Relaxed surfaces of MoFeSi2 (P21)

Miller indices refer to the conventional cell with roughly a = 4.7 Å, b = 4.7 Å, c = 4.7 Å, beta = 90.3°. A slab's termination, or an adsorbate's site, needn't be the most stable one. Unless it was free, the lattice is the bulk crystal's, which may come from another functional.

A (100) slab (8 Fe, 8 Mo and 16 Si atoms), relaxed in RPBE with the first 16 atoms held:
32
Lattice="4.7347 0 0 0.0382 9.4223 0 0 0 22.7976" pbc="T T F"
Si 0.847 4.048 6.092
Si 0.866 8.759 6.092
Fe 3.098 3.049 6.291
Fe 3.117 7.761 6.291
Si 2.839 0.752 6.902
Si 2.858 5.463 6.902
Mo 0.547 1.733 7.102
Mo 0.566 6.445 7.102
Mo 4.308 4.101 8.387
Mo 4.327 8.812 8.387
Si 2.044 3.074 8.626
Si 2.063 7.785 8.626
Fe 1.931 0.66 9.472
Si 4.342 1.651 9.507
Fe 1.951 5.371 9.472
Si 4.361 6.362 9.507
Fe 3.055 3.051 10.782
Si 0.652 4.014 10.806
Fe 3.074 7.762 10.782
Si 0.671 8.725 10.806
Si 2.999 0.741 11.597
Si 3.018 5.452 11.597
Mo 0.708 1.758 11.898
Mo 0.727 6.469 11.898
Mo 4.456 4.112 13.195
Mo 4.476 8.823 13.195
Si 2.17 3.13 13.352
Si 2.189 7.841 13.352
Fe 1.915 0.713 13.947
Fe 1.934 5.424 13.947
Si 4.156 1.719 14.186
Si 4.176 6.43 14.186

A (100) slab (8 Fe, 8 Mo and 16 Si atoms), relaxed in RPBE with the first 16 atoms held:
32
Lattice="4.7347 0 0 0.0382 9.4223 0 0 0 22.7976" pbc="T T F"
Si 4.117 1.699 6.092
Si 4.136 6.41 6.092
Fe 1.869 0.698 6.319
Fe 1.888 5.409 6.319
Si 2.133 3.114 6.922
Si 2.152 7.825 6.922
Mo 4.425 4.098 7.101
Mo 4.444 8.809 7.101
Mo 0.658 1.754 8.384
Mo 0.677 6.466 8.384
Si 2.919 0.739 8.638
Si 2.938 5.45 8.638
Fe 3.04 3.031 9.487
Si 0.637 4.017 9.507
Fe 3.059 7.742 9.487
Si 0.656 8.728 9.507
Fe 1.914 0.666 10.793
Si 4.334 1.649 10.813
Fe 1.933 5.377 10.793
Si 4.353 6.361 10.813
Si 1.962 3.065 11.61
Si 1.981 7.776 11.61
Mo 4.262 4.099 11.894
Mo 4.281 8.811 11.894
Mo 0.518 1.734 13.196
Mo 0.537 6.445 13.196
Si 2.805 0.754 13.38
Si 2.824 5.465 13.38
Fe 3.052 3.053 13.973
Fe 3.071 7.764 13.973
Si 0.808 4.055 14.187
Si 0.827 8.766 14.187

A (100) slab with H added as an adsorbate (16 Fe, 1 H, 16 Mo and 32 Si atoms), relaxed in RPBE with the first 32 atoms held:
65
Lattice="-9.4694 0 0 4.6964 -9.4223 0 0 0 22.7976" pbc="T T F"
Si -3.926 -5.374 6.092
Si 0.809 -5.374 6.092
Si -8.641 -0.663 6.092
Si -3.907 -0.663 6.092
Fe -1.675 -6.373 6.291
Fe 3.06 -6.373 6.291
Fe -6.39 -1.662 6.291
Fe -1.656 -1.662 6.291
Si -1.934 -8.67 6.902
Si 2.801 -8.67 6.902
Si -6.649 -3.959 6.902
Si -1.914 -3.959 6.902
Mo -4.226 -7.689 7.102
Mo 0.508 -7.689 7.102
Mo -4.207 -2.978 7.102
Mo 0.528 -2.978 7.102
Mo -5.2 -5.322 8.387
Mo -0.465 -5.322 8.387
Mo -5.181 -0.611 8.387
Mo -0.446 -0.611 8.387
Si -2.729 -6.348 8.626
Si 2.006 -6.348 8.626
Si -7.444 -1.637 8.626
Si -2.709 -1.637 8.626
Fe -2.841 -8.762 9.472
Fe 1.893 -8.762 9.472
Si -5.166 -7.771 9.507
Si -0.431 -7.771 9.507
Fe -2.822 -4.051 9.472
Fe 1.912 -4.051 9.472
Si -5.147 -3.06 9.507
Si -0.412 -3.06 9.507
Fe -1.716 -6.378 10.784
Fe 3.017 -6.368 10.784
Si -4.124 -5.404 10.809
Si 0.616 -5.415 10.802
Fe -6.421 -1.661 10.791
Fe -1.701 -1.653 10.785
Si -8.837 -0.698 10.801
Si -4.108 -0.692 10.821
Si -1.778 -8.683 11.599
Si 2.959 -8.672 11.591
Si -6.492 -3.986 11.594
Si -1.75 -3.979 11.583
Mo -4.07 -7.659 11.897
Mo 0.663 -7.668 11.906
Mo -4.046 -2.958 11.913
Mo 0.687 -2.962 11.876
Mo -5.023 -5.309 13.211
Mo -0.303 -5.317 13.192
Mo -5.032 -0.596 13.226
Mo -0.287 -0.58 13.19
Si -2.582 -6.309 13.338
Si 2.149 -6.286 13.35
Si -7.347 -1.58 13.335
Si -2.542 -1.579 13.28
Fe 1.91 -8.702 13.944
Fe -2.792 -4.014 13.918
Fe 1.881 -3.991 13.937
Fe -2.85 -8.705 13.95
Si -5.403 -2.979 14.144
Si -5.33 -7.691 14.205
Si -0.612 -7.683 14.198
Si -0.57 -2.988 14.175
H -4.906 -1.575 14.908

A (100) slab with H added as an adsorbate (16 Fe, 1 H, 16 Mo and 32 Si atoms, net moment 0.4 μB), relaxed in RPBE with the first 32 atoms held:
65
Lattice="-9.4694 0 0 4.6964 -9.4223 0 0 0 22.7976" pbc="T T F"
Si -5.391 -7.724 6.092
Si -0.656 -7.724 6.092
Si -5.372 -3.012 6.092
Si -0.637 -3.012 6.092
Fe -2.904 -8.725 6.319
Fe 1.831 -8.725 6.319
Fe -2.885 -4.014 6.319
Fe 1.85 -4.014 6.319
Si -2.64 -6.308 6.922
Si 2.094 -6.308 6.922
Si -7.356 -1.597 6.922
Si -2.621 -1.597 6.922
Mo -5.082 -5.324 7.101
Mo -0.348 -5.324 7.101
Mo -5.063 -0.613 7.101
Mo -0.329 -0.613 7.101
Mo -4.115 -7.668 8.384
Mo 0.62 -7.668 8.384
Mo -4.096 -2.957 8.384
Mo 0.639 -2.957 8.384
Si -1.854 -8.683 8.638
Si 2.881 -8.683 8.638
Si -6.569 -3.972 8.638
Si -1.835 -3.972 8.638
Fe -1.733 -6.392 9.487
Fe 3.001 -6.392 9.487
Si -4.136 -5.405 9.507
Si 0.598 -5.405 9.507
Fe -6.449 -1.681 9.487
Fe -1.714 -1.681 9.487
Si -8.852 -0.694 9.507
Si -4.117 -0.694 9.507
Fe -2.862 -8.752 10.795
Fe 1.873 -8.755 10.791
Si -5.174 -7.767 10.818
Si -0.441 -7.779 10.81
Fe -2.849 -4.044 10.804
Fe 1.894 -4.038 10.796
Si -5.153 -3.058 10.826
Si -0.417 -3.061 10.807
Si -2.812 -6.375 11.606
Si 1.916 -6.361 11.593
Si -7.524 -1.635 11.604
Si -2.785 -1.639 11.612
Mo -5.245 -5.327 11.91
Mo -0.515 -5.331 11.874
Mo -5.221 -0.613 11.9
Mo -0.485 -0.605 11.892
Mo -4.281 -7.685 13.219
Mo 0.466 -7.687 13.197
Mo -4.232 -2.971 13.222
Mo 0.484 -2.952 13.193
Si -6.733 -3.945 13.287
Si -1.98 -8.663 13.379
Si 2.745 -8.68 13.36
Si -1.916 -3.96 13.382
Fe -1.704 -6.364 13.949
Fe 2.965 -6.378 13.941
Fe -1.714 -1.651 13.977
Fe -6.468 -1.649 13.972
Si -3.89 -5.35 14.145
Si 0.738 -5.356 14.177
Si -8.699 -0.641 14.203
Si -3.952 -0.632 14.193
H -4.387 -3.927 14.897

A (100) slab with H added as an adsorbate (16 Fe, 1 H, 16 Mo and 32 Si atoms, net moment 0.4 μB), relaxed in RPBE with the first 32 atoms held:
65
Lattice="-9.4694 0 0 4.6964 -9.4223 0 0 0 22.7976" pbc="T T F"
Si -5.391 -7.724 6.092
Si -0.656 -7.724 6.092
Si -5.372 -3.012 6.092
Si -0.637 -3.012 6.092
Fe -2.904 -8.725 6.319
Fe 1.831 -8.725 6.319
Fe -2.885 -4.014 6.319
Fe 1.85 -4.014 6.319
Si -2.64 -6.308 6.922
Si 2.094 -6.308 6.922
Si -7.356 -1.597 6.922
Si -2.621 -1.597 6.922
Mo -5.082 -5.324 7.101
Mo -0.348 -5.324 7.101
Mo -5.063 -0.613 7.101
Mo -0.329 -0.613 7.101
Mo -4.115 -7.668 8.384
Mo 0.62 -7.668 8.384
Mo -4.096 -2.957 8.384
Mo 0.639 -2.957 8.384
Si -1.854 -8.683 8.638
Si 2.881 -8.683 8.638
Si -6.569 -3.972 8.638
Si -1.835 -3.972 8.638
Fe -1.733 -6.392 9.487
Fe 3.001 -6.392 9.487
Si -4.136 -5.405 9.507
Si 0.598 -5.405 9.507
Fe -6.449 -1.681 9.487
Fe -1.714 -1.681 9.487
Si -8.852 -0.694 9.507
Si -4.117 -0.694 9.507
Fe -2.863 -8.759 10.796
Fe 1.877 -8.757 10.793
Si -5.179 -7.779 10.814
Si -0.435 -7.771 10.815
Fe -2.856 -4.037 10.784
Fe 1.893 -4.037 10.803
Si -5.155 -3.061 10.803
Si -0.408 -3.056 10.824
Si -2.804 -6.353 11.594
Si 1.926 -6.363 11.606
Si -7.529 -1.66 11.617
Si -2.796 -1.64 11.609
Mo -5.251 -5.325 11.893
Mo -0.502 -5.32 11.898
Mo -5.223 -0.615 11.886
Mo -0.494 -0.62 11.897
Mo -4.247 -7.668 13.191
Mo 0.494 -7.699 13.199
Si -2.051 -3.984 13.218
Mo -4.27 -2.963 13.189
Si -6.707 -3.936 13.338
Mo 0.455 -2.965 13.263
Si 2.775 -8.696 13.398
Si -1.946 -8.644 13.354
Fe -1.728 -6.36 13.957
Fe 3.022 -6.373 13.954
Fe -1.738 -1.723 13.982
Fe -6.445 -1.641 13.976
Si -8.608 -0.588 14.142
Si -3.983 -5.354 14.206
Si 0.793 -5.39 14.169
Si -3.953 -0.656 14.197
H -0.612 -2.819 14.776

A (100) slab with N added as an adsorbate (16 Fe, 16 Mo, 1 N and 32 Si atoms, net moment 0.4 μB), relaxed in RPBE with the first 32 atoms held:
65
Lattice="-9.4694 0 0 4.6964 -9.4223 0 0 0 22.7976" pbc="T T F"
Si -3.926 -5.374 6.092
Si 0.809 -5.374 6.092
Si -8.641 -0.663 6.092
Si -3.907 -0.663 6.092
Fe -1.675 -6.373 6.291
Fe 3.06 -6.373 6.291
Fe -6.39 -1.662 6.291
Fe -1.656 -1.662 6.291
Si -1.934 -8.67 6.902
Si 2.801 -8.67 6.902
Si -6.649 -3.959 6.902
Si -1.914 -3.959 6.902
Mo -4.226 -7.689 7.102
Mo 0.508 -7.689 7.102
Mo -4.207 -2.978 7.102
Mo 0.528 -2.978 7.102
Mo -5.2 -5.322 8.387
Mo -0.465 -5.322 8.387
Mo -5.181 -0.611 8.387
Mo -0.446 -0.611 8.387
Si -2.729 -6.348 8.626
Si 2.006 -6.348 8.626
Si -7.444 -1.637 8.626
Si -2.709 -1.637 8.626
Fe -2.841 -8.762 9.472
Fe 1.893 -8.762 9.472
Si -5.166 -7.771 9.507
Si -0.431 -7.771 9.507
Fe -2.822 -4.051 9.472
Fe 1.912 -4.051 9.472
Si -5.147 -3.06 9.507
Si -0.412 -3.06 9.507
Fe -1.719 -6.377 10.783
Fe 3.008 -6.379 10.79
Si -4.126 -5.42 10.8
Si 0.611 -5.404 10.806
Fe -1.695 -1.652 10.792
Fe -6.433 -1.646 10.775
Si -8.841 -0.681 10.84
Si -4.099 -0.699 10.796
Si -1.771 -8.676 11.613
Si 2.971 -8.712 11.614
Si -6.502 -3.965 11.588
Si -1.767 -3.968 11.591
Mo -4.078 -7.668 11.9
Mo 0.682 -7.661 11.879
Mo -4.046 -2.952 11.899
Mo 0.676 -2.953 11.889
Mo -5.089 -5.305 13.185
Mo -0.365 -5.32 13.179
Si -7.214 -1.611 13.206
Mo -4.982 -0.593 13.188
Mo -0.248 -0.582 13.31
Si -2.63 -6.325 13.367
Si 2.043 -6.266 13.429
Si -2.56 -1.59 13.371
Fe 1.86 -8.695 13.904
Fe -2.854 -4.017 13.936
Fe -2.752 -8.782 14.006
Fe 1.879 -3.959 13.955
Si -0.572 -7.711 14.198
Si -5.419 -7.596 14.219
Si -5.319 -2.993 14.195
Si -0.61 -3.028 14.162
N -4.365 -8.87 14.88

A (100) slab with N added as an adsorbate (16 Fe, 16 Mo, 1 N and 32 Si atoms, net moment 0.5 μB), relaxed in RPBE with the first 32 atoms held:
65
Lattice="-9.4694 0 0 4.6964 -9.4223 0 0 0 22.7976" pbc="T T F"
Si -3.926 -5.374 6.092
Si 0.809 -5.374 6.092
Si -8.641 -0.663 6.092
Si -3.907 -0.663 6.092
Fe -1.675 -6.373 6.291
Fe 3.06 -6.373 6.291
Fe -6.39 -1.662 6.291
Fe -1.656 -1.662 6.291
Si -1.934 -8.67 6.902
Si 2.801 -8.67 6.902
Si -6.649 -3.959 6.902
Si -1.914 -3.959 6.902
Mo -4.226 -7.689 7.102
Mo 0.508 -7.689 7.102
Mo -4.207 -2.978 7.102
Mo 0.528 -2.978 7.102
Mo -5.2 -5.322 8.387
Mo -0.465 -5.322 8.387
Mo -5.181 -0.611 8.387
Mo -0.446 -0.611 8.387
Si -2.729 -6.348 8.626
Si 2.006 -6.348 8.626
Si -7.444 -1.637 8.626
Si -2.709 -1.637 8.626
Fe -2.841 -8.762 9.472
Fe 1.893 -8.762 9.472
Si -5.166 -7.771 9.507
Si -0.431 -7.771 9.507
Fe -2.822 -4.051 9.472
Fe 1.912 -4.051 9.472
Si -5.147 -3.06 9.507
Si -0.412 -3.06 9.507
Fe -1.714 -6.37 10.783
Fe 3.023 -6.375 10.788
Si -4.123 -5.43 10.803
Si 0.615 -5.404 10.806
Fe -6.433 -1.651 10.788
Fe -1.68 -1.639 10.798
Si -8.845 -0.683 10.848
Si -4.096 -0.699 10.807
Si -1.775 -8.68 11.59
Si 2.952 -8.677 11.592
Si -6.503 -3.969 11.591
Si -1.757 -3.964 11.598
Mo -4.059 -7.676 11.918
Mo 0.663 -7.664 11.901
Mo -4.067 -2.98 11.865
Mo 0.694 -2.946 11.891
Mo -5.061 -5.293 13.196
Mo -0.327 -5.303 13.193
Si -2.601 -1.624 13.241
Mo -5.026 -0.579 13.184
Si 2.118 -6.249 13.29
Si -7.36 -1.535 13.336
Si -2.594 -6.318 13.425
Mo -0.39 -0.443 13.352
Fe 1.889 -8.763 14.033
Fe -2.705 -8.676 13.954
Fe -2.816 -3.987 13.959
Fe 1.874 -3.979 13.96
Si -5.339 -2.968 14.148
Si -0.58 -2.971 14.15
Si -0.514 -7.688 14.229
Si -4.726 -7.468 14.448
N 3.58 -8.758 14.837
